Relaxed surfaces of OsSc2Ra (P4/nmm)

Miller indices refer to the conventional cell with roughly a = 4.5 Å, c = 39.9 Å. A slab's termination, or an adsorbate's site, needn't be the most stable one. Unless it was free, the lattice is the bulk crystal's, which may come from another functional.

A (001) slab (6 Os, 6 Ra and 12 Sc atoms), relaxed in r2SCAN:
24
Lattice="4.5372 0 0 0 4.5372 0 0 0 52.0556" pbc="T T F"
Ra 1.134 1.134 7.964
Ra 3.403 3.403 11.446
Ra 1.134 1.134 15.078
Sc 3.403 1.134 18.592
Sc 1.134 3.403 18.592
Os 1.134 1.134 20.109
Os 3.403 3.403 20.124
Sc 3.403 1.134 21.658
Sc 1.134 3.403 21.658
Sc 1.134 1.134 24.492
Sc 3.403 3.403 24.499
Os 3.403 1.134 26.028
Os 1.134 3.403 26.028
Sc 1.134 1.134 27.556
Sc 3.403 3.403 27.564
Sc 3.403 1.134 30.398
Sc 1.134 3.403 30.398
Os 1.134 1.134 31.932
Os 3.403 3.403 31.947
Sc 3.403 1.134 33.464
Sc 1.134 3.403 33.464
Ra 3.403 3.403 36.978
Ra 1.134 1.134 40.609
Ra 3.403 3.403 44.091

A (001) slab with Ra2 beyond the crystal's formula (6 Os, 8 Ra and 12 Sc atoms), relaxed in r2SCAN:
26
Lattice="4.5372 0 0 0 4.5372 0 0 0 59.0353" pbc="T T F"
Ra 3.403 3.403 7.932
Ra 1.134 1.134 11.405
Ra 3.403 3.403 14.942
Ra 1.134 1.134 18.56
Sc 3.403 1.134 22.083
Sc 1.134 3.403 22.083
Os 1.134 1.134 23.6
Os 3.403 3.403 23.614
Sc 3.403 1.134 25.149
Sc 1.134 3.403 25.149
Sc 1.134 1.134 27.981
Sc 3.403 3.403 27.989
Os 3.403 1.134 29.518
Os 1.134 3.403 29.518
Sc 1.134 1.134 31.047
Sc 3.403 3.403 31.055
Sc 3.403 1.134 33.886
Sc 1.134 3.403 33.886
Os 1.134 1.134 35.421
Os 3.403 3.403 35.436
Sc 3.403 1.134 36.953
Sc 1.134 3.403 36.953
Ra 3.403 3.403 40.476
Ra 1.134 1.134 44.093
Ra 3.403 3.403 47.631
Ra 1.134 1.134 51.103

A (001) slab with Ra4 beyond the crystal's formula (6 Os, 10 Ra and 12 Sc atoms), relaxed in r2SCAN:
28
Lattice="4.5372 0 0 0 4.5372 0 0 0 66.0381" pbc="T T F"
Ra 1.134 1.134 7.981
Ra 3.403 3.403 11.445
Ra 1.134 1.134 14.946
Ra 3.403 3.403 18.452
Ra 1.134 1.134 22.062
Sc 3.403 1.134 25.579
Sc 1.134 3.403 25.579
Os 1.134 1.134 27.095
Os 3.403 3.403 27.11
Sc 3.403 1.134 28.646
Sc 1.134 3.403 28.646
Sc 1.134 1.134 31.482
Sc 3.403 3.403 31.49
Os 3.403 1.134 33.019
Os 1.134 3.403 33.019
Sc 1.134 1.134 34.548
Sc 3.403 3.403 34.556
Sc 3.403 1.134 37.392
Sc 1.134 3.403 37.392
Os 1.134 1.134 38.928
Os 3.403 3.403 38.943
Sc 3.403 1.134 40.459
Sc 1.134 3.403 40.459
Ra 3.403 3.403 43.976
Ra 1.134 1.134 47.586
Ra 3.403 3.403 51.093
Ra 1.134 1.134 54.593
Ra 3.403 3.403 58.058

A (001) slab with Ra6 beyond the crystal's formula (6 Os, 12 Ra and 12 Sc atoms), relaxed in r2SCAN:
30
Lattice="4.5372 0 0 0 4.5372 0 0 0 73.2559" pbc="T T F"
Ra 3.403 3.403 8.031
Ra 1.134 1.134 11.499
Ra 3.403 3.403 15.013
Ra 1.134 1.134 18.517
Ra 3.403 3.403 22.043
Ra 1.134 1.134 25.667
Sc 3.403 1.134 29.19
Sc 1.134 3.403 29.19
Os 1.134 1.134 30.707
Os 3.403 3.403 30.721
Sc 3.403 1.134 32.257
Sc 1.134 3.403 32.257
Sc 1.134 1.134 35.091
Sc 3.403 3.403 35.099
Os 3.403 1.134 36.628
Os 1.134 3.403 36.628
Sc 1.134 1.134 38.157
Sc 3.403 3.403 38.165
Sc 3.403 1.134 40.999
Sc 1.134 3.403 40.999
Os 1.134 1.134 42.534
Os 3.403 3.403 42.549
Sc 3.403 1.134 44.066
Sc 1.134 3.403 44.066
Ra 3.403 3.403 47.589
Ra 1.134 1.134 51.213
Ra 3.403 3.403 54.739
Ra 1.134 1.134 58.243
Ra 3.403 3.403 61.757
Ra 1.134 1.134 65.225

A (001) slab with Os2Sc4 beyond the crystal's formula (12 Os, 10 Ra and 24 Sc atoms), relaxed in r2SCAN:
46
Lattice="4.5372 0 0 0 4.5372 0 0 0 84.6782" pbc="T T F"
Ra 3.403 3.403 7.976
Ra 1.134 1.134 11.554
Sc 3.403 1.134 15.089
Sc 1.134 3.403 15.089
Os 1.134 1.134 16.604
Os 3.403 3.403 16.619
Sc 3.403 1.134 18.155
Sc 1.134 3.403 18.155
Sc 1.134 1.134 20.989
Sc 3.403 3.403 20.997
Os 3.403 1.134 22.526
Os 1.134 3.403 22.526
Sc 1.134 1.134 24.056
Sc 3.403 3.403 24.064
Sc 3.403 1.134 26.894
Sc 1.134 3.403 26.894
Os 1.134 1.134 28.43
Os 3.403 3.403 28.445
Sc 3.403 1.134 29.961
Sc 1.134 3.403 29.961
Ra 3.403 3.403 33.479
Ra 1.134 1.134 37.09
Ra 3.403 3.403 40.594
Ra 1.134 1.134 44.085
Ra 3.403 3.403 47.588
Ra 1.134 1.134 51.199
Sc 3.403 1.134 54.717
Sc 1.134 3.403 54.717
Os 1.134 1.134 56.234
Os 3.403 3.403 56.249
Sc 3.403 1.134 57.784
Sc 1.134 3.403 57.784
Sc 1.134 1.134 60.615
Sc 3.403 3.403 60.622
Os 3.403 1.134 62.152
Os 1.134 3.403 62.152
Sc 1.134 1.134 63.681
Sc 3.403 3.403 63.689
Sc 3.403 1.134 66.523
Sc 1.134 3.403 66.523
Os 1.134 1.134 68.059
Os 3.403 3.403 68.074
Sc 3.403 1.134 69.589
Sc 1.134 3.403 69.589
Ra 3.403 3.403 73.124
Ra 1.134 1.134 76.702

A (001) slab with Ra10 beyond the crystal's formula (12 Os, 22 Ra and 24 Sc atoms), relaxed in r2SCAN:
58
Lattice="4.5372 0 0 0 9.0744 0 0 0 73.2559" pbc="T T F"
Ra 3.403 1.126 8.093
Ra 1.134 3.377 11.537
Ra 1.134 7.961 11.541
Ra 3.403 1.132 15.045
Ra 3.403 5.669 15.004
Ra 1.134 3.405 18.532
Ra 1.134 7.934 18.532
Ra 3.403 5.67 22.047
Ra 3.403 1.133 22.051
Ra 1.134 3.403 25.67
Ra 1.134 7.938 25.67
Sc 1.134 1.134 29.192
Sc 3.403 3.403 29.19
Sc 1.134 5.671 29.192
Sc 3.403 7.94 29.191
Os 3.403 1.134 30.723
Os 1.134 3.403 30.708
Os 3.403 5.672 30.723
Os 1.134 7.94 30.708
Sc 1.134 1.134 32.259
Sc 3.403 3.403 32.257
Sc 1.134 5.672 32.259
Sc 3.403 7.94 32.257
Sc 3.403 1.134 35.098
Sc 1.134 3.403 35.092
Sc 3.403 5.671 35.099
Sc 1.134 7.94 35.092
Os 1.134 1.134 36.628
Os 3.403 3.403 36.628
Os 1.134 5.671 36.628
Os 3.403 7.94 36.628
Sc 3.403 1.134 38.164
Sc 1.134 3.403 38.158
Sc 3.403 5.672 38.164
Sc 1.134 7.94 38.157
Sc 1.134 1.134 40.999
Sc 3.403 3.403 40.997
Sc 1.134 5.672 40.999
Sc 3.403 7.94 40.997
Os 3.403 1.134 42.548
Os 1.134 3.403 42.533
Os 3.403 5.672 42.548
Os 1.134 7.94 42.533
Sc 1.134 1.134 44.065
Sc 3.403 3.403 44.064
Sc 1.134 5.672 44.065
Sc 3.403 7.94 44.064
Ra 3.403 1.134 47.586
Ra 3.403 5.673 47.586
Ra 1.134 3.404 51.205
Ra 1.134 7.941 51.209
Ra 3.403 1.132 54.724
Ra 3.403 5.677 54.724
Ra 1.134 3.405 58.211
Ra 1.134 7.943 58.252
Ra 3.403 1.16 61.719
Ra 3.403 5.651 61.715
Ra 1.134 3.411 65.162
